Relaxed structures: Fd-3m Ca2Ta2O7(110) on Fm-3m HfO2(110)

1 cell of Ca2Ta2O7(110) on 4 of HfO2(110), with [1-10] along [1-10]; the film is strained by −3.2% and −3.2% in the plane and +2.1% along its normal. The learned potential PET-MAD placed the film on the substrate, for up to three pairs of terminations. DFT then relaxed up to 6 Å on each side of the interface, with the rest of the substrate held and the rest of the film rigid, and the same atoms of each slab alone.

The interface (20 Ca, 44 Hf, 158 O and 20 Ta atoms), relaxed in r2SCAN+rVV10:
242
Lattice="7.1247 0 0 0 10.0759 0 0 0 51.84" pbc="T T F"
O 1.782 1.212 6.505
O 5.344 1.212 6.505
O 1.782 3.824 6.502
O 5.344 3.824 6.502
O 1.782 6.25 6.505
O 5.344 6.25 6.505
O 1.782 8.862 6.502
O 5.344 8.862 6.502
Hf 0.001 5.034 6.759
Hf 3.563 5.034 6.759
Hf 0.001 10.072 6.759
Hf 3.563 10.072 6.759
Hf 1.783 2.517 8.157
Hf 5.345 2.517 8.157
Hf 1.783 7.554 8.157
Hf 5.345 7.554 8.157
O 0.001 1.262 8.329
O 3.563 1.262 8.329
O 0.002 3.763 8.328
O 3.564 3.763 8.328
O 0.001 6.3 8.329
O 3.563 6.3 8.329
O 0.002 8.801 8.328
O 3.564 8.801 8.328
O 1.782 1.262 10.109
O 5.344 1.262 10.109
O 1.782 3.783 10.109
O 5.344 3.783 10.109
O 1.782 6.3 10.109
O 5.344 6.3 10.109
O 1.782 8.821 10.109
O 5.344 8.821 10.109
Hf 3.561 0 10.181
Hf 7.124 0 10.181
Hf 3.561 5.038 10.181
Hf 7.124 5.038 10.181
O 0 1.259 11.894
O 3.562 1.259 11.894
Hf 1.781 2.519 11.894
Hf 5.343 2.519 11.894
O 0 3.779 11.894
O 3.562 3.779 11.894
O 0 6.297 11.894
O 3.562 6.297 11.894
Hf 1.781 7.557 11.894
Hf 5.343 7.557 11.894
O 0 8.816 11.894
O 3.562 8.816 11.894
Hf 0 0 13.676
Hf 3.562 0 13.676
O 1.781 1.259 13.676
O 5.343 1.259 13.676
O 1.781 3.779 13.676
O 5.343 3.779 13.676
Hf 0 5.038 13.676
Hf 3.562 5.038 13.676
O 1.781 6.297 13.676
O 5.343 6.297 13.676
O 1.781 8.816 13.676
O 5.343 8.816 13.676
O 0 1.259 15.457
O 3.562 1.259 15.457
Hf 1.781 2.519 15.457
Hf 5.343 2.519 15.457
O 0 3.779 15.457
O 3.562 3.779 15.457
O 0 6.297 15.457
O 3.562 6.297 15.457
Hf 1.781 7.557 15.457
Hf 5.343 7.557 15.457
O 0 8.816 15.457
O 3.562 8.816 15.457
Hf 0 0 17.238
Hf 3.562 0 17.238
O 1.781 1.259 17.238
O 5.343 1.259 17.238
O 1.781 3.779 17.238
O 5.343 3.779 17.238
Hf 0 5.038 17.238
Hf 3.562 5.038 17.238
O 1.781 6.297 17.238
O 5.343 6.297 17.238
O 1.781 8.816 17.238
O 5.343 8.816 17.238
O 0 1.259 19.019
O 3.562 1.259 19.019
Hf 1.781 2.519 19.019
Hf 5.343 2.519 19.019
O 0 3.779 19.019
O 3.562 3.779 19.019
O 0 6.297 19.019
O 3.562 6.297 19.019
Hf 1.781 7.557 19.019
Hf 5.343 7.557 19.019
O 0 8.816 19.019
O 3.562 8.816 19.019
O 1.781 1.423 20.841
O 5.344 1.409 20.763
O 5.343 3.934 20.831
O 1.781 3.958 20.771
Hf 0.015 5.106 20.773
Hf 3.547 5.106 20.773
O 5.344 6.469 20.841
O 1.781 8.996 20.772
O 5.343 8.985 20.823
Hf 0.003 10.06 20.771
Hf 3.559 10.06 20.771
O 1.781 6.481 20.85
Hf 5.343 2.514 22.511
O 3.641 1.116 22.6
O 7.045 1.116 22.6
Hf 1.781 2.492 22.643
O 0.032 3.65 22.563
O 3.53 3.65 22.563
O 0.002 6.176 22.619
O 3.56 6.176 22.619
O 0.032 8.668 22.664
O 3.53 8.668 22.664
Hf 5.344 7.495 22.846
Hf 1.781 7.487 22.861
O 5.343 3.798 24.225
O 1.781 1.268 24.32
O 1.781 3.798 24.349
Hf 0.027 4.938 24.257
Hf 3.534 4.938 24.257
Hf 0.028 10.048 24.282
Hf 3.535 10.049 24.282
O 5.342 1.445 24.436
O 5.344 8.991 24.423
O 1.781 6.233 24.485
O 5.344 6.243 24.461
O 1.781 8.905 24.523
Ta 5.343 2.65 25.991
O 3.799 3.774 26.103
O 6.887 3.773 26.103
Ca 1.78 2.461 26.288
O 3.825 0.893 26.388
O 6.859 0.894 26.388
O 1.779 9.855 27.569
O 5.342 9.144 27.838
O 5.342 2.697 28.022
O 1.78 6.463 28.107
Ta 3.623 9.966 28.069
Ta 7.061 9.966 28.069
O 1.78 3.345 28.246
Ca 0.047 4.823 28.205
Ca 3.512 4.823 28.204
O 5.342 5.881 28.332
O 0.31 8.579 29.388
O 3.249 8.579 29.388
O 3.79 1.067 29.475
O 6.893 1.067 29.476
Ta 1.779 7.312 29.713
Ta 5.341 2.37 29.934
Ca 5.341 7.321 29.902
Ca 1.779 2.386 30.166
O 3.956 3.575 30.362
O 6.727 3.575 30.361
O 0.396 6.108 30.415
O 3.162 6.108 30.417
O 5.341 1.6 31.766
O 1.779 4.074 31.822
Ta 0.009 4.887 31.831
Ta 3.549 4.886 31.832
O 5.341 5.567 31.824
O 1.779 8.031 31.835
O 5.341 8.554 31.818
O 1.779 1.042 31.889
Ca 0.032 9.779 31.876
Ca 3.526 9.779 31.875
O 3.936 3.593 33.272
O 6.746 3.592 33.268
O 0.373 6.093 33.272
O 3.184 6.092 33.274
Ca 1.779 2.323 33.693
Ta 5.341 2.325 33.691
Ta 1.779 7.36 33.692
Ca 5.34 7.366 33.694
O 3.939 1.053 34.112
O 6.745 1.055 34.113
O 0.376 8.634 34.113
O 3.18 8.632 34.116
O 1.779 0.555 35.573
O 5.343 3.008 35.572
O 1.779 3.551 35.572
Ca 3.561 4.843 35.573
Ca 7.12 4.843 35.57
O 5.34 6.136 35.572
O 1.777 6.677 35.571
O 5.342 9.136 35.569
Ta 3.56 9.883 35.571
Ta 7.123 9.882 35.571
O 3.936 1.055 37.031
O 6.746 1.054 37.032
O 0.374 8.631 37.03
O 3.184 8.63 37.026
Ta 1.779 7.363 37.449
Ca 1.778 2.328 37.452
Ta 5.341 2.322 37.45
Ca 5.341 7.361 37.451
O 3.939 3.596 37.871
O 6.743 3.594 37.874
O 0.376 6.091 37.871
O 3.182 6.093 37.871
O 1.778 1.098 39.33
O 5.339 1.639 39.329
O 1.779 4.097 39.327
Ta 3.561 4.844 39.329
Ta 7.122 4.845 39.329
O 5.341 5.593 39.331
O 1.781 8.046 39.33
O 5.341 8.589 39.331
Ca 3.558 9.881 39.328
Ca 7.123 9.881 39.331
O 0.398 6.066 40.749
O 3.92 3.521 40.761
O 6.761 3.522 40.759
O 3.16 6.066 40.75
Ca 1.778 2.447 41.087
Ta 5.341 2.358 41.146
Ca 5.341 7.301 41.213
Ta 1.78 7.318 41.378
O 3.87 1.066 41.733
O 6.812 1.067 41.733
O 0.321 8.6 41.702
O 3.24 8.597 41.703
O 5.339 5.948 42.901
O 5.344 3.05 43.012
O 1.778 3.395 43.069
O 1.776 6.547 43.054
Ta 3.636 9.914 43.119
Ta 7.05 9.915 43.119
Ca 0.048 4.933 43.216
Ca 3.505 4.934 43.222
O 5.343 9.038 43.335
O 1.781 9.825 43.674
O 3.982 0.989 44.594
O 6.706 0.992 44.594
Ta 5.343 2.586 44.821
Ca 1.778 2.393 44.929
O 3.853 3.538 45.34
O 6.827 3.542 45.346

The strained slab of Fd-3m Ca2Ta2O7(110) alone (20 Ca, 70 O and 20 Ta atoms), relaxed in r2SCAN+rVV10:
110
Lattice="7.1247 0 0 0 10.0759 0 0 0 33.6" pbc="T T F"
O 3.853 3.557 7.032
O 6.825 3.558 7.031
Ca 1.776 2.419 7.429
Ta 5.34 2.601 7.555
O 3.982 1.003 7.759
O 6.698 1.004 7.76
O 1.777 9.848 8.69
O 5.34 9.065 9.059
Ca 0.024 4.912 9.166
Ca 3.529 4.913 9.162
Ta 3.633 9.943 9.238
Ta 7.046 9.943 9.239
O 1.777 3.394 9.3
O 1.777 6.554 9.277
O 5.339 3.08 9.353
O 5.339 5.986 9.448
O 3.857 1.11 10.596
O 6.821 1.11 10.597
O 0.323 8.637 10.682
O 3.232 8.637 10.682
Ta 1.777 7.345 10.925
Ca 5.339 7.332 11.118
Ta 5.339 2.376 11.251
Ca 1.777 2.457 11.305
O 3.934 3.561 11.625
O 6.745 3.562 11.623
O 0.397 6.114 11.604
O 3.156 6.114 11.606
O 1.777 1.097 13.039
O 5.339 1.587 13.006
O 1.777 4.106 13.045
Ta 0.014 4.921 13.044
Ta 3.541 4.921 13.045
O 5.339 5.592 13.03
O 5.339 8.578 13.037
O 1.777 8.043 13.061
Ca 0.051 9.774 13.062
Ca 3.502 9.774 13.062
O 3.934 3.62 14.495
O 6.744 3.619 14.491
O 0.371 6.12 14.496
O 3.182 6.118 14.497
Ca 1.777 2.349 14.916
Ta 5.339 2.352 14.914
Ta 1.777 7.387 14.915
Ca 5.338 7.393 14.917
O 3.937 1.08 15.336
O 6.743 1.082 15.337
O 0.374 8.66 15.336
O 3.178 8.659 15.339
O 1.777 0.582 16.797
O 5.342 3.034 16.795
O 1.777 3.578 16.796
Ca 3.559 4.869 16.796
Ca 7.118 4.869 16.793
O 5.338 6.163 16.795
O 1.775 6.704 16.794
O 5.34 9.162 16.792
Ta 3.558 9.909 16.794
Ta 7.121 9.909 16.794
O 3.182 8.657 18.25
O 3.934 1.082 18.254
O 6.744 1.081 18.256
O 0.372 8.658 18.253
Ta 5.339 2.349 18.674
Ca 1.776 2.355 18.675
Ta 1.777 7.39 18.672
Ca 5.339 7.387 18.674
O 3.937 3.622 19.095
O 6.741 3.621 19.097
O 0.374 6.118 19.094
O 3.18 6.12 19.095
O 1.778 4.124 20.55
O 1.776 1.125 20.553
O 5.337 1.666 20.552
Ta 3.559 4.871 20.552
Ta 7.12 4.871 20.552
O 5.339 5.62 20.555
O 1.779 8.072 20.553
O 5.339 8.616 20.554
Ca 3.556 9.907 20.551
Ca 7.122 9.907 20.554
O 3.918 3.548 21.984
O 6.759 3.549 21.982
O 0.396 6.093 21.973
O 3.158 6.093 21.973
Ca 1.776 2.473 22.31
Ta 5.339 2.385 22.369
Ca 5.34 7.327 22.436
Ta 1.778 7.345 22.601
O 0.319 8.627 22.925
O 3.238 8.624 22.927
O 3.868 1.093 22.956
O 6.81 1.093 22.956
O 5.337 5.975 24.124
O 5.342 3.076 24.235
O 1.776 3.421 24.292
O 1.774 6.573 24.277
Ta 3.634 9.941 24.342
Ta 7.048 9.941 24.342
Ca 0.046 4.96 24.439
Ca 3.503 4.961 24.445
O 5.342 9.065 24.559
O 1.779 9.851 24.897
O 3.98 1.016 25.817
O 6.704 1.019 25.817
Ta 5.341 2.613 26.044
Ca 1.776 2.419 26.152
O 3.851 3.564 26.563
O 6.825 3.569 26.569
